Relaxed structures: F-43m AlSb(100) on F-43m YNiSb(100)

2 cells of AlSb(100) on 2 of YNiSb(100), with [001] along [001]; the film is strained by +2.4% and +2.4% in the plane and −2.5% along its normal. The learned potential PET-MAD placed the film on the substrate, for up to three pairs of terminations. DFT then relaxed up to 6 Å on each side of the interface, with the rest of the substrate held and the rest of the film rigid, and the same atoms of each slab alone.

The interface (16 Al, 14 Ni, 30 Sb and 14 Y atoms), relaxed in r2SCAN+rVV10:
74
Lattice="4.4633 4.4633 0 -4.4633 4.4633 0 0 0 57.6" pbc="T T F"
Ni -2.23 4.466 6.66
Sb -2.235 2.242 7.796
Y 0.083 4.466 7.841
Y 4.376 4.467 7.841
Sb -2.234 6.688 7.794
Ni 0 2.235 9.411
Ni 0 6.698 9.412
Y -2.234 2.239 10.973
Sb 0.006 4.463 10.976
Sb 4.453 4.464 10.976
Y -2.232 6.688 10.973
Ni -2.232 4.463 12.541
Ni 2.232 4.463 12.541
Y 0 0 14.119
Sb -2.232 2.232 14.119
Sb 2.232 2.232 14.119
Y 0 4.463 14.119
Ni 0 2.232 15.697
Ni 0 6.695 15.697
Sb 0 0 17.275
Y -2.232 2.232 17.275
Y 2.232 2.232 17.275
Sb 0 4.463 17.275
Ni -2.232 4.463 18.853
Ni 2.232 4.463 18.853
Y 0 0 20.431
Sb -2.232 2.232 20.431
Sb 2.232 2.232 20.431
Y 0 4.463 20.431
Ni 0 2.232 22.009
Ni 0 6.695 22.009
Sb -0.001 0.005 23.569
Sb -0.001 4.455 23.569
Y -2.224 6.694 23.596
Y 2.223 6.693 23.596
Ni -2.232 4.462 25.154
Ni 2.231 4.461 25.154
Y -0.001 4.477 26.691
Y -0.001 8.907 26.691
Sb -2.188 2.229 26.792
Sb 2.185 2.229 26.792
Ni -0.001 2.228 28.181
Al -0.003 6.691 28.762
Sb -0.002 0.235 29.834
Sb -0.002 4.221 29.834
Al -2.234 4.457 31.331
Al 2.23 4.458 31.331
Sb -2.227 6.689 32.836
Sb 2.223 6.689 32.836
Al -0.002 2.226 34.337
Al -0.002 6.689 34.337
Sb -0.002 4.458 35.84
Sb -0.002 8.921 35.84
Al -2.233 4.458 37.343
Al 2.23 4.458 37.343
Sb -2.233 6.689 38.846
Sb 2.23 6.689 38.846
Al -0.002 2.226 40.348
Al -0.002 6.689 40.348
Sb -0.002 4.458 41.851
Sb -0.002 8.921 41.851
Al -2.233 4.458 43.354
Al 2.23 4.458 43.354
Sb -2.233 6.689 44.857
Sb 2.23 6.689 44.857
Al -0.002 2.226 46.36
Al -0.002 6.689 46.36
Sb 0.002 0.028 47.858
Sb 0.003 4.425 47.86
Al -2.231 4.457 49.41
Al 2.236 4.461 49.407
Al 0 2.244 50.326
Sb -1.981 6.691 50.956
Sb 1.986 6.69 50.961

The strained slab of F-43m AlSb(100) alone (16 Al and 16 Sb atoms), relaxed in r2SCAN+rVV10:
32
Lattice="4.4633 4.4633 0 -4.4633 4.4633 0 0 0 34.56" pbc="T T F"
Sb 0.001 0.26 6.623
Sb 0.001 4.187 6.623
Al 0.007 6.687 6.963
Al -2.231 4.458 8.222
Al 2.232 4.455 8.223
Sb -2.225 6.688 9.769
Sb 2.223 6.688 9.766
Al -0.001 2.221 11.269
Al -0.001 6.684 11.269
Sb -0.001 4.453 12.772
Sb -0.001 8.916 12.772
Al -2.233 4.453 14.275
Al 2.23 4.453 14.275
Sb -2.233 6.684 15.778
Sb 2.23 6.684 15.778
Al -0.001 2.221 17.28
Al -0.001 6.684 17.28
Sb -0.001 4.453 18.783
Sb -0.001 8.916 18.783
Al -2.233 4.453 20.286
Al 2.23 4.453 20.286
Sb -2.233 6.684 21.789
Sb 2.23 6.684 21.789
Al -0.001 2.221 23.292
Al -0.001 6.684 23.292
Sb 0.002 0.024 24.79
Sb 0.003 4.42 24.792
Al -2.23 4.452 26.342
Al 2.236 4.456 26.339
Al 0.001 2.239 27.258
Sb -1.98 6.687 27.888
Sb 1.986 6.685 27.893

The interface (16 Al, 14 Ni, 30 Sb and 14 Y atoms), relaxed in r2SCAN+rVV10:
74
Lattice="4.4633 4.4633 0 -4.4633 4.4633 0 0 0 60.48" pbc="T T F"
Ni -2.23 4.466 7.241
Sb -2.235 2.242 8.377
Y 0.083 4.466 8.422
Y 4.376 4.467 8.422
Sb -2.234 6.688 8.375
Ni 0 2.235 9.992
Ni 0 6.698 9.993
Y -2.234 2.239 11.555
Sb 0.006 4.463 11.557
Sb 4.453 4.464 11.557
Y -2.232 6.688 11.554
Ni -2.232 4.463 13.122
Ni 2.232 4.463 13.122
Y 0 0 14.7
Sb -2.232 2.232 14.7
Sb 2.232 2.232 14.7
Y 0 4.463 14.7
Ni 0 2.232 16.278
Ni 0 6.695 16.278
Sb 0 0 17.856
Y -2.232 2.232 17.856
Y 2.232 2.232 17.856
Sb 0 4.463 17.856
Ni -2.232 4.463 19.434
Ni 2.232 4.463 19.434
Y 0 0 21.012
Sb -2.232 2.232 21.012
Sb 2.232 2.232 21.012
Y 0 4.463 21.012
Ni 0 2.232 22.59
Ni 0 6.695 22.59
Sb -0.004 0.013 24.157
Sb -0.004 4.449 24.157
Y -2.218 6.694 24.174
Y 2.213 6.694 24.173
Ni -2.239 4.462 25.745
Ni 2.224 4.461 25.745
Sb -2.11 2.23 27.348
Y -0.009 4.533 27.285
Y -0.009 8.853 27.285
Sb 2.089 2.229 27.352
Ni -0.014 2.229 28.712
Sb -0.016 6.693 29.458
Al -0.02 0.559 30.365
Al -0.02 3.897 30.366
Sb -2.253 4.459 31.87
Sb 2.21 4.459 31.87
Al -2.23 6.69 33.379
Al 2.184 6.69 33.38
Sb -0.023 2.227 34.885
Sb -0.023 6.691 34.885
Al -0.023 4.459 36.388
Al 4.44 4.459 36.388
Sb -2.255 4.459 37.891
Sb 2.209 4.459 37.891
Al 2.209 2.227 39.394
Al 2.209 6.691 39.394
Sb -0.023 2.227 40.897
Sb -0.023 6.691 40.897
Al -0.023 4.459 42.399
Al 4.44 4.459 42.399
Sb -2.255 4.459 43.902
Sb 2.209 4.459 43.902
Al 2.209 2.227 45.405
Al 2.209 6.691 45.405
Sb -0.023 2.227 46.908
Sb -0.023 6.691 46.908
Al 4.438 4.438 48.406
Al -0.024 4.478 48.397
Sb -2.248 4.476 49.917
Sb 2.202 4.474 49.916
Al -1.602 2.243 51.254
Al 1.545 2.243 51.25
Sb -0.024 2.138 53.249

The strained slab of F-43m AlSb(100) alone (16 Al and 16 Sb atoms), relaxed in r2SCAN+rVV10:
32
Lattice="4.4633 4.4633 0 -4.4633 4.4633 0 0 0 38.4" pbc="T T F"
Sb -0.198 6.688 6.837
Al -0.016 5.12 8.807
Al -0.015 8.256 8.806
Sb -2.248 4.442 10.161
Sb 2.216 4.469 10.16
Al 2.18 2.224 11.676
Al 2.213 6.686 11.693
Sb -0.034 2.22 13.188
Sb -0.034 6.683 13.188
Al -0.034 4.451 14.691
Al 4.429 4.451 14.691
Sb -2.266 4.451 16.193
Sb 2.197 4.451 16.193
Al 2.197 2.22 17.696
Al 2.197 6.683 17.696
Sb -0.034 2.22 19.199
Sb -0.034 6.683 19.199
Al -0.034 4.451 20.702
Al 4.429 4.451 20.702
Sb -2.266 4.451 22.205
Sb 2.197 4.451 22.205
Al 2.197 2.22 23.708
Al 2.197 6.683 23.708
Sb -0.034 2.22 25.21
Sb -0.034 6.683 25.21
Al 4.427 4.431 26.709
Al -0.035 4.471 26.7
Sb -2.259 4.468 28.22
Sb 2.191 4.467 28.218
Al -1.614 2.235 29.556
Al 1.533 2.236 29.553
Sb -0.036 2.131 31.552
